Relaxed crystal structures

Ag2O3 (Fdd2), relaxed in HSEsol:
{"group": "Fdd2", "cell": {"a": 10.339, "b": 12.658, "c": 3.713}, "sites": [["Ag", "16b", 0.1171, 0.2038, 0], ["O", "8a", 0, 0, 0.0756], ["O", "16b", 0.0185, 0.3319, 0.1288]]}

In3O4 (Fd-3m), relaxed in r2SCAN:
{"group": "Fd-3m", "origin": 2, "cell": {"a": 9.265}, "sites": [["In", "8a", 0.125, 0.125, 0.125], ["In", "16d", 0.5, 0.5, 0.5], ["O", "32e", 0.2617, 0.2617, 0.2617]]}

In3WO7 (Cmcm), relaxed in r2SCAN:
{"group": "Cmcm", "cell": {"a": 10.331, "b": 7.385, "c": 7.333}, "sites": [["In", "4c", 0, 0.4593, 0.25], ["In", "8d", 0.25, 0.25, 0], ["W", "4c", 0, 0.9923, 0.25], ["O", "4a", 0, 0, 0], ["O", "8e", 0.3625, 0, 0], ["O", "8g", 0.1265, 0.2002, 0.25], ["O", "8g", 0.1367, 0.8226, 0.25]]}

In3TaO7 (C2221), no spin, relaxed in r2SCAN:
{"group": "C222_1", "cell": {"a": 7.403, "b": 10.274, "c": 7.223}, "sites": [["In", "4a", 0.0437, 0, 0], ["In", "8c", 0.2386, 0.2627, 0.7581], ["Ta", "4a", 0.5079, 0, 0], ["O", "4b", 0, 0.1269, 0.25], ["O", "4b", 0, 0.5639, 0.25], ["O", "4b", 0, 0.8563, 0.25], ["O", "8c", 0.1815, 0.3656, 0.0405], ["O", "8c", 0.2072, 0.3748, 0.4786]]}
